Relaxed surfaces of Th2Se3 (Pnma)

Miller indices refer to the conventional cell with roughly a = 11.3 Å, b = 4.1 Å, c = 11.5 Å. A slab's termination, or an adsorbate's site, needn't be the most stable one. Unless it was free, the lattice is the bulk crystal's, which may come from another functional.

A (100) slab (12 Se and 8 Th atoms), relaxed in RPBE with the first 8 atoms held:
20
Lattice="4.0795 0 0 0 11.6066 0 0 0 26.183" pbc="T T F"
Th 3.06 3.666 11.023
Th 1.02 7.941 11.504
Se 3.06 10.179 11.875
Se 1.02 5.162 12.666
Th 1.02 0.177 13.517
Se 3.06 2.351 13.746
Se 1.02 8.154 14.488
Th 3.06 5.98 14.717
Se 3.06 2.857 7.978
Th 1.02 5.005 8.222
Se 1.02 9.668 8.616
Th 3.06 11.604 9.259
Se 3.06 6.523 9.722
Se 1.02 1.485 10.766
Se 3.06 10.997 15.497
Se 1.02 4.371 16.38
Th 3.06 2.111 16.684
Th 1.02 9.678 17.13
Se 3.06 7.741 17.706
Se 1.02 0.773 18.402

A (100) slab (12 Se and 8 Th atoms), relaxed in RPBE with the first 10 atoms held:
20
Lattice="4.0795 0 0 0 11.6066 0 0 0 26.183" pbc="T T F"
Se 3.06 2.857 6.728
Th 1.02 5.005 6.972
Se 1.02 9.668 7.366
Th 3.06 11.604 8.009
Se 3.06 6.523 8.472
Se 1.02 1.485 9.516
Th 3.06 3.666 9.773
Th 1.02 7.941 10.254
Se 3.06 10.179 10.625
Se 1.02 5.162 11.416
Th 1.02 0.285 12.257
Se 3.06 2.444 12.598
Se 1.02 7.948 13.224
Th 3.06 5.744 13.736
Se 3.06 10.891 14.153
Se 1.02 4.183 15.335
Th 3.06 1.918 15.52
Th 1.02 9.521 15.756
Se 3.06 7.543 16.375
Se 1.02 0.514 17.184

A (100) slab (12 Se and 8 Th atoms), relaxed in RPBE with the first 10 atoms held:
20
Lattice="4.0795 0 0 0 11.6066 0 0 0 26.183" pbc="T T F"
Se 1.02 0.773 6.531
Se 3.06 7.741 7.227
Th 1.02 9.678 7.803
Th 3.06 2.111 8.249
Se 1.02 4.371 8.553
Se 3.06 10.997 9.436
Th 3.06 5.98 10.216
Se 1.02 8.154 10.445
Se 3.06 2.351 11.187
Th 1.02 0.177 11.416
Se 1.02 5.227 12.289
Se 3.06 10.097 13.027
Th 1.02 7.916 13.651
Th 3.06 3.72 13.932
Se 1.02 1.515 14.143
Se 3.06 6.502 15.367
Th 3.06 11.593 15.604
Se 1.02 9.668 16.329
Th 1.02 4.925 16.787
Se 3.06 2.779 16.962

A (100) slab with O added as an adsorbate (1 O, 24 Se and 16 Th atoms), relaxed in RPBE with the first 20 atoms held:
41
Lattice="8.1591 0 0 0 11.6066 0 0 0 26.183" pbc="T T F"
Se 1.02 0.773 6.531
Se 5.099 0.773 6.531
Se 3.06 7.741 7.227
Se 7.139 7.741 7.227
Th 1.02 9.678 7.803
Th 5.099 9.678 7.803
Th 3.06 2.111 8.249
Th 7.139 2.111 8.249
Se 1.02 4.371 8.553
Se 5.099 4.371 8.553
Se 3.06 10.997 9.436
Se 7.139 10.997 9.436
Th 3.06 5.98 10.216
Th 7.139 5.98 10.216
Se 1.02 8.154 10.445
Se 5.099 8.154 10.445
Se 3.06 2.351 11.187
Se 7.139 2.351 11.187
Th 1.02 0.177 11.416
Th 5.099 0.177 11.416
Se 1.023 5.218 12.298
Se 5.096 5.218 12.298
Se 3.06 10.06 12.977
Se 7.139 10.147 13.05
Th 0.982 7.924 13.595
Th 5.138 7.924 13.595
Th 7.139 3.71 13.937
Th 3.06 3.704 13.976
Se 1.006 1.511 14.143
Se 5.113 1.512 14.143
Se 3.06 6.518 15.175
Se 7.139 6.404 15.453
Th 7.139 0.015 15.649
Th 3.06 11.531 15.552
Se 0.993 9.65 16.309
Se 5.127 9.65 16.309
Se 3.06 2.542 16.92
Se 7.139 2.906 16.954
Th 1.243 4.968 17.009
Th 4.876 4.968 17.009
O 3.06 5.403 18.091

A (100) slab with O added as an adsorbate (1 O, 24 Se and 16 Th atoms), relaxed in RPBE with the first 20 atoms held:
41
Lattice="8.1591 0 0 0 11.6066 0 0 0 26.183" pbc="T T F"
Se 3.06 2.857 6.728
Se 7.139 2.857 6.728
Th 1.02 5.005 6.972
Th 5.099 5.005 6.972
Se 1.02 9.668 7.366
Se 5.099 9.668 7.366
Th 3.06 11.604 8.009
Th 7.139 11.604 8.009
Se 3.06 6.523 8.472
Se 7.139 6.523 8.472
Se 1.02 1.485 9.516
Se 5.099 1.485 9.516
Th 3.06 3.666 9.773
Th 7.139 3.666 9.773
Th 1.02 7.941 10.254
Th 5.099 7.941 10.254
Se 3.06 10.179 10.625
Se 7.139 10.179 10.625
Se 1.02 5.162 11.416
Se 5.099 5.162 11.416
Th 5.099 0.222 12.242
Th 1.02 0.386 12.39
Se 3.204 2.468 12.545
Se 6.995 2.468 12.545
Se 1.02 7.895 13.24
Se 5.099 7.896 13.256
Th 3.066 5.689 13.746
Th 7.133 5.689 13.746
Se 3.115 10.764 14.179
Se 7.083 10.764 14.179
O 1.02 1.383 14.36
Se 5.099 4.085 15.319
Th 2.938 1.848 15.513
Th 7.261 1.848 15.513
Se 1.02 4.32 15.492
Th 1.02 9.393 15.787
Th 5.099 9.409 15.836
Se 3.062 7.447 16.432
Se 7.137 7.447 16.432
Se 5.099 0.466 17.112
Se 1.02 0.337 17.32
